Relaxed crystal structures

Zr2AlN (P63/mmc), relaxed in r2SCAN+rVV10:
{"group": "P6_3/mmc", "cell": {"a": 3.237, "c": 14.377}, "sites": [["Zr", "4f", "1/3", "2/3", 0.5889], ["Al", "2c", "1/3", "2/3", 0.25], ["N", "2a", 0, 0, 0]]}

Ta3Al2N (P4132), relaxed in r2SCAN+rVV10:
{"group": "P4_132", "cell": {"a": 6.99}, "sites": [["Ta", "12d", 0.125, 0.2045, 0.4545], ["Al", "8c", 0.0709, 0.0709, 0.0709], ["N", "4a", 0.375, 0.375, 0.375]]}

Al2Hf5N3 (R-3m), relaxed in r2SCAN+rVV10:
{"group": "R-3m", "cell": {"a": 3.167, "c": 50.755}, "sites": [["Al", "6c", 0, 0, 0.0964], ["Hf", "3a", 0, 0, 0], ["Hf", "6c", 0, 0, 0.1918], ["Hf", "6c", 0, 0, 0.2814], ["N", "3b", 0, 0, 0.5], ["N", "6c", 0, 0, 0.3585]]}

V2AlN (P63/mmc), relaxed in r2SCAN+rVV10:
{"group": "P6_3/mmc", "cell": {"a": 2.844, "c": 13.239}, "sites": [["V", "4f", "1/3", "2/3", 0.5863], ["Al", "2c", "1/3", "2/3", 0.25], ["N", "2a", 0, 0, 0]]}

V2AlN (P63/mmc), no spin, relaxed in r2SCAN+rVV10:
{"group": "P6_3/mmc", "cell": {"a": 2.839, "c": 13.116}, "sites": [["V", "4f", "1/3", "2/3", 0.5858], ["Al", "2c", "1/3", "2/3", 0.25], ["N", "2a", 0, 0, 0]]}

AlZr3N2 (P63/mmc), relaxed in r2SCAN+rVV10:
{"group": "P6_3/mmc", "cell": {"a": 3.22, "c": 19.788}, "sites": [["Al", "2b", 0, 0, 0.25], ["Zr", "2a", 0, 0, 0], ["Zr", "4f", "1/3", "2/3", 0.1336], ["N", "4f", "1/3", "2/3", 0.566]]}
